Relaxed structures from a DFT study of interstitial H in amorphous In-Ga-Zn oxide (In:Ga:Zn = 1:1:4)

They can include metastable forms and reference structures, such as a clean host or a free molecule. Learned potentials proposed many of the starting structures, and made any amorphous part.

A periodic cell (Ga12HIn12O84Zn48, charge -1), relaxed in r2SCAN:
157
Lattice="12.4251 0 0 0 12.4251 0 0 0 12.4251" pbc="T T T"
Zn 4.002 4.458 0.322
Zn 5.935 9.455 0.299
Zn 5.675 1.53 0.421
Zn 10.727 3.346 0.525
O 2.277 3.452 0.524
O 9.771 10.201 0.518
O 2.256 10.832 0.606
O 4.083 0.432 0.673
Ga 1.225 12.393 0.786
O 5.59 3.517 0.895
Zn 7.528 3.983 0.891
Ga 10.571 8.576 0.863
O 4.313 8.523 1.029
O 11.79 12.193 1.041
O 11.193 5.182 1.076
O 3.02 5.989 1.209
Zn 7.565 7.026 1.24
In 0.94 5.371 1.296
O 12.333 8.686 1.28
O 9.039 0.395 1.481
O 9.491 7.35 1.705
Zn 8.471 10.872 1.752
O 6.836 9.978 1.903
Zn 3.322 10.043 2.09
Ga 10.722 0.733 2.224
O 10.888 2.535 2.21
Ga 2.23 2.655 2.183
O 1.468 0.988 2.251
O 6.238 1.297 2.403
Zn 4.461 0.537 2.62
In 4.106 7.092 2.632
O 8.125 4.492 2.661
Zn 10.757 6.13 2.747
O 6.299 6.881 2.748
Zn 5.572 3.165 2.864
O 3.757 2.403 3.123
O 1.157 3.872 3.088
O 0.353 6.484 3.082
Zn 7.842 0.63 3.166
O 2.68 8.626 3.257
Zn 6.63 8.766 3.318
Zn 9.486 3.42 3.384
In 0.537 8.604 3.396
O 3.672 11.461 3.43
O 0.6 10.711 3.622
O 8.937 11.362 3.597
Zn 1.8 12.156 3.903
O 11.164 0.591 4.006
Zn 7.219 5.508 4.036
O 10.927 8.954 4.034
Zn 0.042 2.464 4.095
O 8.314 2.005 4.42
O 9.851 6.151 4.436
O 3.371 6.256 4.396
O 5.805 4.12 4.526
Zn 1.545 5.383 4.458
In 11.193 10.996 4.615
O 5.275 9.024 4.697
O 10.874 3.364 4.789
O 8.058 8.696 4.845
O 1.548 1.35 4.997
Ga 9.797 7.891 5.009
Zn 4.796 11.003 4.971
Zn 3.251 2.39 5.065
Ga 8.207 10.585 5.063
Zn 9.999 1.61 5.292
In 3.238 8.428 5.345
Zn 6.647 2.459 5.377
O 6.657 11.499 5.444
O 4.944 1.462 5.514
Zn 10.969 5.078 5.666
O 1.138 8.537 5.741
In 4.574 5.218 5.929
O 2.773 4.068 5.963
O 7.018 6.091 5.958
O 0.361 5.716 6.089
O 3.193 10.515 6.126
O 9.646 10.693 6.205
In 6.415 8.07 6.308
O 12.361 11.628 6.366
O 4.481 7.275 6.599
Zn 1.248 10.251 6.677
O 10.371 7.833 6.783
Zn 12.405 7.499 6.865
In 0.922 0.969 7.039
O 10.24 1.228 7.093
O 7.404 3.044 7.1
O 0.262 2.873 7.16
Zn 7.979 4.943 7.186
Zn 4.655 1.063 7.276
O 9.889 4.91 7.348
Zn 6.913 11.487 7.335
Zn 10.786 11.856 7.54
In 1.442 4.538 7.585
O 7.181 9.509 7.604
Zn 9.174 9.136 7.749
O 2.809 0.586 7.935
Zn 10.984 3.288 7.909
Zn 8.61 1.825 7.98
O 4.76 4.889 8.043
Zn 3.522 11.093 8.015
Zn 6.101 3.623 8.533
Zn 4.112 7.172 8.494
O 5.377 11.64 8.523
O 3.923 9.219 8.587
O 7.926 0.113 8.677
O 2.414 6.151 8.749
O 0.991 10.228 8.66
In 10.399 6.392 8.772
O 5.243 1.977 8.853
O 12.178 4.863 8.89
O 12.139 7.637 8.899
O 10.216 10.503 8.877
O 12.315 0.441 9.001
O 8.847 7.72 9.196
O 9.796 2.612 9.351
O 7.425 4.746 9.431
O 5.784 7.563 9.41
Zn 11.768 9.439 9.435
In 5.841 9.652 9.504
Zn 3.396 1.645 9.569
Zn 3.602 4.787 9.657
Zn 2.444 9.344 9.739
Zn 6.127 0.524 9.834
O 2.398 3.268 9.762
Ga 8.924 11.484 9.794
Ga 0.962 11.781 10.035
Zn 11.181 1.522 10.139
Zn 1.115 6.81 10.053
O 2.711 11.236 10.255
O 7.843 10.174 10.429
Zn 8.807 3.87 10.463
O 10.237 5.272 10.623
Ga 11.973 4.603 10.682
In 6.546 6.202 10.706
H 4.111 0.815 10.775
Ga 8.623 8.534 10.851
O 9.936 0.067 11.026
O 12.269 10.531 11.119
O 4.479 5.667 11.232
O 2.055 8.178 11.192
O 5.116 10.482 11.346
Zn 1.512 2.582 11.38
O 11.929 2.894 11.391
O 1.209 0.653 11.503
O 6.851 0.951 11.49
O 10.254 7.982 11.541
O 0.787 5.607 11.57
Ga 3.755 11.68 11.722
O 7.159 8.051 11.945
Zn 3.503 7.262 12.115
Ga 10.921 11.337 12.115
Zn 8.578 1.151 12.184
O 8.92 3.046 12.252
O 7.835 5.602 12.288
Zn 9.825 6.115 12.329
Zn 1.069 9.378 12.369

A periodic cell (Ga12HIn12O84Zn48, charge -1), relaxed in HSE06:
157
Lattice="12.4251 0 0 0 12.4251 0 0 0 12.4251" pbc="T T T"
Zn 3.997 4.459 0.326
Zn 5.929 9.431 0.293
Zn 5.672 1.527 0.42
Zn 10.727 3.346 0.539
O 9.785 10.212 0.516
O 2.259 3.47 0.557
O 2.25 10.83 0.613
O 4.072 0.432 0.657
Ga 10.571 8.587 0.848
Ga 1.232 12.393 0.784
O 5.585 3.518 0.899
Zn 7.526 3.988 0.895
O 4.302 8.52 1.036
O 11.792 12.213 1.032
O 11.207 5.18 1.072
O 3.02 5.992 1.219
Zn 7.574 7.028 1.236
In 0.947 5.37 1.285
O 12.326 8.708 1.277
O 9.038 0.399 1.477
O 9.501 7.36 1.694
Zn 8.472 10.871 1.74
O 6.846 9.96 1.881
Zn 3.315 10.048 2.099
Ga 10.713 0.728 2.224
O 1.475 0.988 2.246
O 10.877 2.528 2.223
Ga 2.212 2.664 2.204
O 6.22 1.298 2.404
Zn 4.436 0.548 2.602
In 4.095 7.101 2.631
O 8.106 4.481 2.675
Zn 10.785 6.162 2.731
O 6.283 6.889 2.733
Zn 5.556 3.16 2.869
O 3.74 2.408 3.13
O 1.141 3.878 3.1
O 0.375 6.506 3.05
Zn 7.829 0.639 3.159
O 2.677 8.628 3.265
Zn 6.629 8.768 3.309
Zn 9.466 3.404 3.397
In 0.54 8.621 3.382
O 3.673 11.47 3.434
O 0.606 10.714 3.64
O 8.9 11.375 3.582
Zn 1.798 12.172 3.903
O 11.145 0.573 4.002
Zn 7.184 5.515 4.024
O 10.941 8.971 4.033
Zn 0.024 2.475 4.1
O 8.298 2 4.428
Zn 1.541 5.405 4.441
O 9.883 6.176 4.418
O 3.372 6.268 4.391
O 5.781 4.133 4.536
In 11.209 10.997 4.625
O 5.271 9.012 4.685
O 10.858 3.359 4.809
O 8.066 8.711 4.83
O 1.534 1.361 5.01
Ga 9.801 7.909 4.994
Zn 4.796 10.986 4.968
Zn 3.243 2.399 5.074
Ga 8.209 10.595 5.053
Zn 9.987 1.596 5.289
In 3.237 8.425 5.343
Zn 6.642 2.482 5.396
O 4.939 1.493 5.54
O 6.653 11.476 5.466
Zn 10.949 5.089 5.66
O 1.148 8.537 5.74
In 4.553 5.222 5.928
O 7.047 6.111 5.949
O 2.766 4.086 5.969
O 0.35 5.723 6.073
O 3.205 10.493 6.135
O 9.656 10.714 6.176
In 6.419 8.07 6.275
O 12.374 11.639 6.37
O 4.492 7.277 6.582
Zn 1.256 10.252 6.67
Zn 12.389 7.51 6.846
O 10.37 7.849 6.763
In 0.927 0.973 7.051
O 10.238 1.239 7.095
O 7.42 3.06 7.111
O 0.285 2.871 7.209
Zn 7.989 4.957 7.188
Zn 4.654 1.049 7.29
O 9.902 4.929 7.361
Zn 6.925 11.45 7.354
Zn 10.783 11.861 7.526
In 1.421 4.57 7.556
O 7.181 9.472 7.595
Zn 9.17 9.116 7.753
O 2.807 0.57 7.933
Zn 10.982 3.288 7.902
Zn 8.612 1.82 7.996
O 4.765 4.899 8.031
Zn 3.531 11.073 8.022
Zn 6.099 3.626 8.524
Zn 4.138 7.154 8.479
O 5.383 11.619 8.523
O 3.927 9.2 8.602
O 7.932 0.102 8.682
O 2.417 6.133 8.736
O 1.001 10.233 8.657
In 10.419 6.388 8.787
O 5.253 1.975 8.854
O 12.194 4.879 8.902
O 12.136 7.642 8.889
O 10.209 10.502 8.861
O 12.324 0.442 9.007
O 8.865 7.7 9.194
O 9.805 2.619 9.354
O 5.781 7.558 9.447
Zn 11.773 9.453 9.418
O 7.408 4.738 9.46
In 5.834 9.634 9.508
Zn 3.408 1.62 9.569
Zn 3.596 4.773 9.648
Zn 2.444 9.345 9.742
Zn 6.118 0.517 9.841
O 2.442 3.238 9.83
Ga 8.924 11.471 9.794
Zn 1.115 6.795 10.038
Ga 0.965 11.782 10.037
Zn 11.182 1.521 10.142
O 2.705 11.23 10.266
O 7.845 10.153 10.406
Zn 8.816 3.877 10.469
O 10.25 5.273 10.625
Ga 11.978 4.596 10.687
In 6.533 6.185 10.721
H 4.177 0.758 10.751
Ga 8.614 8.514 10.838
O 9.935 0.055 11.019
O 12.268 10.539 11.115
O 4.475 5.661 11.234
O 2.046 8.169 11.184
O 5.113 10.464 11.341
Zn 1.512 2.583 11.413
O 11.93 2.895 11.397
O 1.225 0.65 11.507
O 6.853 0.936 11.498
O 10.242 7.986 11.54
O 0.786 5.603 11.571
Ga 3.765 11.67 11.716
O 7.16 8.036 11.936
Zn 3.494 7.257 12.117
Ga 10.929 11.347 12.115
Zn 8.581 1.154 12.177
O 8.922 3.048 12.258
O 7.838 5.603 12.29
Zn 9.832 6.117 12.329
Zn 1.068 9.38 12.36

A periodic cell (Ga12HIn12O84Zn48, charge -1), relaxed in r2SCAN:
157
Lattice="12.4251 0 0 0 12.4251 0 0 0 12.4251" pbc="T T T"
Zn 5.917 1.499 0.236
Zn 3.813 4.563 0.313
Zn 5.973 9.331 0.277
O 4.21 0.546 0.371
Zn 10.699 3.302 0.538
O 9.734 10.187 0.483
O 2.178 3.492 0.578
O 2.326 10.777 0.592
Ga 10.558 8.574 0.838
Zn 7.368 3.922 0.862
Ga 1.168 12.281 0.859
O 11.147 5.148 1.063
O 2.766 6.168 1.091
O 4.434 8.345 1.08
In 0.844 5.414 1.246
O 12.33 8.686 1.245
O 11.762 12.051 1.175
Zn 7.595 6.886 1.288
O 9.014 0.42 1.448
O 5.168 4.788 1.646
O 9.51 7.34 1.688
Zn 8.401 10.913 1.674
O 6.738 10.068 1.867
Zn 3.475 9.855 2.113
O 1.623 0.906 2.229
O 10.901 2.461 2.211
Ga 2.173 2.663 2.219
Ga 10.659 0.661 2.282
O 6.199 1.488 2.265
Zn 4.425 0.611 2.381
In 4.333 6.646 2.482
O 8.104 4.429 2.589
Zn 10.725 6.124 2.746
Zn 5.491 3.334 2.878
O 6.497 6.953 2.879
Zn 7.75 0.696 3.091
O 3.746 2.39 3.094
O 1.076 3.833 3.116
O 0.284 6.472 3.082
O 2.681 8.541 3.223
Zn 9.454 3.368 3.335
In 0.581 8.589 3.342
Zn 6.625 8.839 3.299
O 3.806 11.463 3.257
O 8.845 11.426 3.521
O 0.667 10.699 3.605
Zn 1.936 12.082 3.914
O 11.142 0.55 4.056
Zn 12.415 2.443 4.136
Zn 7.349 5.505 4.079
O 10.988 8.944 4.054
O 3.426 6.21 4.322
O 8.255 1.982 4.433
Zn 1.541 5.37 4.389
O 9.737 6.158 4.403
O 5.899 4.139 4.613
O 5.306 9.04 4.748
In 11.31 10.966 4.669
O 10.798 3.348 4.778
O 8.08 8.76 4.83
Zn 4.856 11.028 4.871
O 1.519 1.292 4.964
Zn 3.206 2.324 5.011
Ga 9.777 7.91 4.974
Ga 8.234 10.647 5.026
In 3.308 8.338 5.231
Zn 9.934 1.577 5.292
Zn 6.63 2.448 5.445
O 6.674 11.556 5.427
Zn 10.877 5.08 5.628
O 4.887 1.61 5.718
O 2.657 4.088 5.807
O 1.264 8.553 5.82
In 4.54 5.122 5.895
O 0.277 5.758 6.004
O 7.122 6.088 6.029
O 3.22 10.612 5.976
O 9.682 10.734 6.165
In 6.448 8.026 6.285
O 12.42 11.557 6.443
O 4.503 7.146 6.609
O 10.376 7.84 6.748
Zn 12.391 7.55 6.78
Zn 1.4 10.251 6.765
In 0.919 0.968 7.028
O 10.297 1.232 7.086
O 0.257 2.882 7.094
O 7.353 2.968 7.243
Zn 7.931 4.889 7.295
O 9.868 4.891 7.344
Zn 6.899 11.497 7.307
In 1.376 4.6 7.437
Zn 4.366 2.078 7.455
Zn 10.786 11.847 7.541
O 7.203 9.487 7.567
Zn 9.184 9.138 7.73
Zn 3.786 11.326 7.697
O 2.873 0.714 7.798
Zn 10.985 3.283 7.88
O 4.544 4.134 7.865
Zn 8.662 1.785 7.988
O 3.945 9.317 8.431
Zn 3.98 7.307 8.473
O 8.01 0.056 8.645
O 5.476 11.535 8.616
O 2.481 6.045 8.713
In 10.439 6.414 8.708
Zn 6.145 3.455 8.799
O 12.197 4.874 8.837
O 12.194 7.679 8.838
O 1.123 10.359 8.795
O 10.254 10.477 8.877
O 12.359 0.505 9.008
O 8.858 7.699 9.152
O 5.148 1.877 9.317
O 9.801 2.63 9.35
O 5.679 7.505 9.414
Zn 11.859 9.472 9.422
In 5.888 9.585 9.439
O 7.364 4.764 9.451
Zn 3.557 4.592 9.611
Zn 3.265 1.301 9.685
Zn 6.283 0.419 9.813
Zn 2.686 9.641 9.76
Ga 8.944 11.433 9.829
O 2.476 3.023 9.967
Zn 1.183 6.857 9.98
Zn 11.19 1.548 10.142
Ga 0.959 11.848 10.089
O 2.889 11.796 10.255
O 7.846 10.104 10.405
Zn 8.815 3.908 10.463
Ga 11.972 4.634 10.635
O 10.232 5.299 10.561
In 6.458 6.184 10.778
Ga 8.644 8.472 10.821
O 10.012 0.035 11.005
O 2.146 8.31 11.043
O 4.396 5.599 11.149
O 12.309 10.525 11.148
O 4.908 10.166 11.316
O 11.905 2.946 11.381
O 7.02 0.402 11.527
Zn 1.437 2.526 11.494
O 0.73 5.709 11.498
O 10.275 7.958 11.522
O 0.999 0.615 11.619
O 7.195 7.975 11.931
Ga 3.772 11.476 11.879
Zn 8.649 1.151 12.111
Zn 3.469 7.321 12.081
Ga 10.941 11.316 12.143
O 8.923 3.024 12.213
H 6.14 3.11 12.342
O 7.833 5.534 12.277
Zn 9.82 6.09 12.298
Zn 1.072 9.294 12.324

A periodic cell (Ga12HIn12O84Zn48, charge -1), relaxed in HSE06:
157
Lattice="12.4251 0 0 0 12.4251 0 0 0 12.4251" pbc="T T T"
Zn 5.912 1.492 0.238
Zn 3.807 4.571 0.317
Zn 5.959 9.303 0.273
O 4.208 0.534 0.364
Zn 10.713 3.301 0.548
O 9.745 10.198 0.487
O 2.159 3.508 0.597
O 2.32 10.781 0.595
Ga 10.552 8.583 0.825
Zn 7.415 3.914 0.858
Ga 1.167 12.287 0.854
O 11.163 5.148 1.055
O 2.756 6.177 1.093
O 4.418 8.339 1.097
In 0.846 5.425 1.228
O 12.32 8.7 1.235
O 11.761 12.071 1.164
Zn 7.603 6.881 1.285
O 9.011 0.425 1.439
O 5.132 4.797 1.672
O 9.518 7.343 1.674
Zn 8.39 10.915 1.657
O 6.74 10.046 1.846
Zn 3.467 9.857 2.13
O 1.621 0.913 2.22
O 10.886 2.454 2.223
Ga 2.157 2.672 2.227
Ga 10.646 0.656 2.279
O 6.182 1.501 2.266
Zn 4.41 0.62 2.372
In 4.325 6.641 2.482
O 8.098 4.425 2.603
Zn 10.747 6.149 2.731
Zn 5.465 3.342 2.889
O 6.487 6.955 2.863
Zn 7.731 0.71 3.088
O 3.726 2.39 3.094
O 1.067 3.834 3.131
O 0.3 6.489 3.053
O 2.663 8.555 3.243
In 0.578 8.602 3.315
Zn 6.624 8.838 3.291
O 3.807 11.472 3.264
Zn 9.44 3.353 3.356
O 8.774 11.447 3.499
O 0.674 10.699 3.611
Zn 1.931 12.099 3.901
O 11.114 0.519 4.047
Zn 12.404 2.454 4.14
Zn 7.315 5.511 4.068
O 11.007 8.957 4.059
O 3.421 6.221 4.318
O 8.243 1.982 4.441
Zn 1.535 5.386 4.377
O 9.78 6.181 4.391
O 5.875 4.158 4.628
O 5.302 9.023 4.74
In 11.341 10.963 4.684
O 10.791 3.339 4.799
O 8.092 8.773 4.816
Zn 4.854 11.013 4.875
O 1.504 1.295 4.974
Zn 3.19 2.332 5.009
Ga 9.785 7.926 4.967
Ga 8.235 10.657 5.013
In 3.307 8.334 5.233
Zn 9.927 1.556 5.283
Zn 6.623 2.473 5.461
O 6.669 11.526 5.455
Zn 10.868 5.088 5.623
O 4.876 1.641 5.722
O 2.651 4.097 5.82
In 4.51 5.121 5.896
O 1.288 8.547 5.851
O 0.276 5.759 5.998
O 7.17 6.112 6.016
O 3.243 10.598 6.003
O 9.696 10.757 6.126
In 6.454 8.022 6.256
O 0.012 11.563 6.451
O 4.519 7.136 6.594
O 10.38 7.853 6.737
Zn 12.387 7.552 6.772
Zn 1.416 10.25 6.77
In 0.927 0.969 7.04
O 10.294 1.236 7.082
O 0.282 2.877 7.143
O 7.373 2.982 7.246
Zn 7.947 4.904 7.293
Zn 6.911 11.45 7.327
In 1.362 4.616 7.426
O 9.885 4.906 7.354
Zn 4.354 2.086 7.46
Zn 10.781 11.846 7.52
O 7.202 9.445 7.567
Zn 9.178 9.108 7.74
Zn 3.795 11.323 7.719
O 2.871 0.713 7.807
Zn 10.985 3.282 7.868
O 4.547 4.142 7.864
Zn 8.668 1.778 7.995
Zn 3.998 7.296 8.459
O 3.945 9.299 8.452
O 8.019 0.045 8.643
O 5.488 11.502 8.633
O 2.483 6.035 8.702
In 10.457 6.41 8.719
Zn 6.149 3.458 8.779
O 12.209 4.89 8.844
O 12.188 7.682 8.837
O 1.128 10.364 8.801
O 10.248 10.472 8.857
O 12.37 0.507 9.012
O 8.873 7.674 9.156
O 5.164 1.869 9.301
O 9.812 2.631 9.346
O 5.678 7.493 9.438
Zn 11.862 9.484 9.408
In 5.877 9.562 9.448
O 7.358 4.757 9.469
Zn 3.55 4.588 9.613
Zn 3.284 1.295 9.692
Zn 6.293 0.41 9.8
Zn 2.683 9.638 9.768
Ga 8.947 11.418 9.823
O 2.51 3.01 10.009
Zn 1.182 6.849 9.967
Zn 11.194 1.544 10.141
Ga 0.963 11.85 10.089
O 2.888 11.788 10.263
O 7.849 10.088 10.388
Zn 8.83 3.913 10.459
Ga 11.976 4.629 10.635
O 10.246 5.3 10.56
In 6.452 6.165 10.784
Ga 8.631 8.454 10.81
O 10.011 0.021 10.995
O 2.137 8.304 11.044
O 12.307 10.534 11.145
O 4.401 5.593 11.154
O 4.897 10.155 11.32
O 11.911 2.946 11.379
O 7.019 0.42 11.517
Zn 1.439 2.529 11.509
O 0.73 5.705 11.492
O 10.259 7.965 11.521
O 1.011 0.615 11.619
O 7.187 7.957 11.916
Ga 3.766 11.465 11.882
Zn 8.655 1.146 12.101
Zn 3.461 7.322 12.086
Ga 10.945 11.323 12.142
O 8.942 3.018 12.206
O 7.839 5.534 12.275
Zn 9.829 6.093 12.294
Zn 1.066 9.304 12.314
H 6.135 3.124 12.361

A periodic cell (Ga12HIn12O84Zn48, charge -1), relaxed in r2SCAN:
157
Lattice="12.4251 0 0 0 12.4251 0 0 0 12.4251" pbc="T T T"
Zn 4.264 4.284 0.33
O 4.172 0.525 0.359
Zn 5.966 1.345 0.397
Zn 5.919 9.315 0.351
Zn 10.848 3.42 0.499
O 9.837 10.215 0.542
O 2.466 3.52 0.635
O 2.282 10.822 0.563
O 5.898 3.273 0.73
Ga 10.621 8.576 0.778
Ga 1.227 12.414 0.813
Zn 7.705 3.957 0.893
O 11.185 5.298 0.983
O 4.209 8.306 0.981
In 0.736 6.112 1.09
O 0.005 8.461 1.126
O 11.825 12.161 1.126
Zn 7.687 6.982 1.227
O 9.06 0.368 1.501
O 9.54 7.438 1.677
Zn 8.454 10.836 1.748
O 6.786 9.962 1.904
O 4.679 5.296 2.024
O 10.879 2.531 2.13
Zn 3.38 9.879 2.053
O 1.673 0.979 2.227
H 5.497 5.848 2.235
Ga 10.738 0.746 2.267
Ga 2.162 2.791 2.295
In 3.184 6.746 2.263
Zn 4.299 0.586 2.377
O 6.168 1.176 2.406
O 8.435 4.6 2.564
Zn 10.46 6.019 2.719
Zn 5.527 3.247 2.759
O 6.635 6.814 2.789
O 3.779 2.399 3.103
Zn 7.781 0.59 3.167
O 12.412 6.572 3.221
O 2.529 8.594 3.212
Zn 6.476 8.648 3.249
O 3.695 11.412 3.242
Zn 9.534 3.306 3.35
O 1.139 3.743 3.457
In 0.406 8.635 3.466
O 0.497 10.716 3.575
O 8.885 11.344 3.603
Zn 1.811 12.057 3.857
O 11.112 0.6 4.056
Zn 7.446 5.507 4.067
O 10.831 9.014 4.104
Zn 1.264 5.486 4.329
O 8.262 1.992 4.404
O 3.122 6.229 4.434
O 5.951 4.112 4.476
O 9.619 6.171 4.48
Zn 0.142 2.56 4.645
O 5.203 8.994 4.688
In 11.125 11.033 4.662
O 10.783 3.37 4.847
Zn 4.782 10.983 4.819
O 7.98 8.708 4.87
O 1.6 1.153 5.044
Zn 3.299 2.134 4.987
Ga 9.699 7.916 5.022
Ga 8.127 10.577 5.05
In 3.227 8.307 5.247
Zn 9.918 1.596 5.302
Zn 6.627 2.437 5.429
O 6.581 11.486 5.441
Zn 10.832 5.121 5.637
In 4.586 5.131 5.812
O 1.161 8.573 5.776
O 4.953 1.596 5.869
O 6.981 6.054 6.028
O 3.163 10.602 5.983
O 0.266 5.729 6.061
O 2.946 3.771 6.156
In 6.378 8.038 6.247
O 9.521 10.706 6.259
O 12.306 11.546 6.427
O 4.471 7.146 6.599
Zn 1.326 10.286 6.704
O 0.242 2.846 6.829
Zn 12.36 7.534 6.801
O 10.32 7.851 6.794
In 0.904 0.906 7.069
O 10.295 1.214 7.083
O 7.398 2.982 7.22
Zn 7.916 4.898 7.239
Zn 6.847 11.528 7.32
Zn 4.197 2.421 7.432
In 1.436 4.533 7.423
O 9.845 4.921 7.355
O 7.077 9.451 7.626
Zn 3.805 11.452 7.615
Zn 10.708 11.825 7.557
O 2.862 0.783 7.811
Zn 11.019 3.292 7.806
Zn 9.095 9.182 7.754
Zn 8.685 1.801 7.994
O 4.737 4.399 7.965
Zn 3.944 7.336 8.437
O 3.972 9.341 8.356
O 7.985 0.086 8.643
O 5.44 11.603 8.648
O 12.238 4.738 8.744
O 2.481 6.06 8.694
In 10.357 6.471 8.683
O 1.055 10.402 8.739
Zn 6.218 3.454 8.786
O 12.147 7.689 8.827
O 10.199 10.484 8.929
O 12.36 0.546 9.013
O 8.717 7.698 9.17
O 5.105 1.985 9.328
O 9.87 2.642 9.316
O 7.432 4.798 9.443
Zn 11.828 9.501 9.423
In 5.826 9.658 9.47
Zn 3.617 4.651 9.64
Zn 2.649 9.712 9.612
Zn 3.259 1.353 9.667
Zn 6.256 0.541 9.792
O 2.461 3.104 9.902
Zn 1.226 6.96 9.901
O 5.277 7.622 9.911
Ga 8.909 11.5 9.869
Ga 0.966 11.893 10.088
Zn 11.246 1.612 10.185
O 2.883 11.773 10.213
Zn 8.894 3.918 10.412
O 7.804 10.166 10.433
Ga 12.055 4.665 10.545
O 10.307 5.325 10.482
In 6.526 6.16 10.766
Ga 8.599 8.535 10.82
O 2.232 8.369 10.948
O 10.028 0.075 11.017
O 12.338 10.565 11.147
O 4.478 5.524 11.259
O 12.023 3.017 11.373
O 0.734 5.836 11.382
O 10.261 8.027 11.45
O 4.915 10.179 11.372
O 7.064 0.549 11.482
O 1.093 0.724 11.568
Zn 1.584 2.675 11.571
Zn 3.951 7.553 11.567
Ga 3.741 11.482 11.85
O 7.178 8.003 11.939
Ga 10.976 11.371 12.147
Zn 8.702 1.172 12.2
O 9.046 3.042 12.16
O 7.935 5.577 12.232
Zn 9.867 6.143 12.19
Zn 1.153 9.317 12.266

A periodic cell (Ga12HIn12O84Zn48, charge -1), relaxed in HSE06:
157
Lattice="12.4251 0 0 0 12.4251 0 0 0 12.4251" pbc="T T T"
Zn 4.255 4.297 0.345
Zn 5.915 9.297 0.339
O 4.168 0.508 0.357
Zn 5.945 1.36 0.396
Zn 10.846 3.425 0.513
O 9.853 10.219 0.545
O 2.459 3.52 0.65
O 2.278 10.825 0.562
O 5.886 3.286 0.746
Ga 10.627 8.582 0.761
Ga 1.226 12.417 0.807
Zn 7.701 3.958 0.888
O 11.207 5.305 0.984
O 4.193 8.311 0.976
In 0.749 6.126 1.071
O 0.004 8.465 1.115
O 11.825 12.175 1.117
Zn 7.702 6.975 1.226
O 9.056 0.365 1.493
O 9.556 7.436 1.655
Zn 8.452 10.829 1.739
O 6.787 9.944 1.886
O 4.663 5.329 2.024
O 10.86 2.522 2.136
Zn 3.367 9.886 2.061
O 1.671 0.98 2.219
H 5.483 5.867 2.23
Ga 10.725 0.741 2.263
Ga 2.158 2.79 2.303
In 3.173 6.762 2.261
Zn 4.299 0.584 2.374
O 6.161 1.182 2.405
O 8.389 4.57 2.584
Zn 10.513 6.067 2.718
Zn 5.52 3.239 2.772
O 6.632 6.823 2.774
O 3.769 2.393 3.108
Zn 7.779 0.601 3.164
O 0.015 6.598 3.214
O 2.532 8.595 3.221
Zn 6.477 8.65 3.247
O 3.694 11.416 3.25
Zn 9.521 3.304 3.359
O 1.146 3.746 3.464
In 0.416 8.645 3.465
O 0.503 10.713 3.588
O 8.849 11.344 3.589
Zn 1.804 12.076 3.848
O 11.081 0.565 4.045
Zn 7.419 5.513 4.059
O 10.845 9.019 4.109
Zn 1.267 5.495 4.325
O 8.254 1.986 4.418
O 3.12 6.239 4.431
O 5.918 4.125 4.496
O 9.653 6.186 4.462
Zn 0.155 2.593 4.675
O 5.202 8.976 4.691
In 11.137 11.024 4.667
Zn 4.778 10.965 4.824
O 10.78 3.369 4.853
O 7.986 8.712 4.868
Zn 3.293 2.145 4.994
Ga 9.703 7.923 5.018
Ga 8.126 10.578 5.041
O 1.593 1.159 5.056
In 3.233 8.296 5.247
Zn 9.926 1.59 5.292
Zn 6.626 2.459 5.448
O 6.577 11.459 5.46
Zn 10.82 5.125 5.639
In 4.555 5.126 5.81
O 1.179 8.567 5.779
O 4.946 1.616 5.874
O 7.027 6.074 6.022
O 3.179 10.591 6.004
O 0.264 5.724 6.06
O 2.926 3.788 6.163
In 6.384 8.03 6.233
O 9.526 10.705 6.238
O 12.316 11.551 6.426
O 4.485 7.132 6.586
Zn 1.335 10.284 6.697
O 0.246 2.843 6.842
Zn 12.358 7.532 6.789
O 10.325 7.853 6.783
In 0.903 0.908 7.075
O 10.286 1.214 7.08
O 7.412 2.994 7.233
Zn 7.926 4.909 7.249
Zn 6.857 11.49 7.336
Zn 4.197 2.419 7.44
In 1.423 4.542 7.417
O 9.858 4.938 7.369
Zn 10.701 11.823 7.534
O 7.073 9.419 7.628
Zn 3.807 11.461 7.627
Zn 9.097 9.17 7.748
O 2.85 0.783 7.818
Zn 11.02 3.299 7.813
Zn 8.69 1.794 8.003
O 4.73 4.396 7.958
Zn 3.961 7.321 8.428
O 3.973 9.319 8.37
O 7.99 0.076 8.646
O 2.483 6.052 8.685
In 10.367 6.477 8.69
O 1.057 10.406 8.738
O 5.445 11.578 8.655
Zn 6.215 3.462 8.777
O 12.254 4.729 8.754
O 12.142 7.688 8.821
O 10.198 10.485 8.914
O 12.373 0.555 9.017
O 8.736 7.693 9.164
O 5.113 1.976 9.316
O 9.875 2.646 9.319
Zn 11.832 9.509 9.411
O 7.419 4.797 9.465
In 5.816 9.639 9.469
Zn 3.61 4.646 9.639
Zn 2.647 9.712 9.611
Zn 3.267 1.351 9.67
Zn 6.26 0.53 9.785
O 2.478 3.095 9.928
Zn 1.224 6.949 9.89
O 5.288 7.609 9.914
Ga 8.913 11.486 9.863
Ga 0.967 11.895 10.086
Zn 11.248 1.612 10.188
O 2.879 11.765 10.218
Zn 8.903 3.928 10.417
O 7.806 10.154 10.419
Ga 12.054 4.66 10.55
O 10.317 5.332 10.479
In 6.518 6.149 10.781
Ga 8.592 8.524 10.809
O 2.224 8.362 10.938
O 10.025 0.063 11.012
O 12.337 10.573 11.143
O 4.481 5.522 11.26
O 12.02 3.02 11.381
O 0.731 5.833 11.377
O 10.251 8.032 11.446
O 4.912 10.175 11.366
O 7.052 0.578 11.482
O 1.101 0.721 11.567
Zn 1.581 2.677 11.582
Zn 3.941 7.549 11.562
Ga 3.738 11.472 11.848
O 7.179 7.989 11.926
Ga 10.979 11.377 12.147
Zn 8.701 1.169 12.191
O 9.048 3.041 12.164
O 7.94 5.578 12.229
Zn 9.877 6.146 12.192
Zn 1.154 9.322 12.256
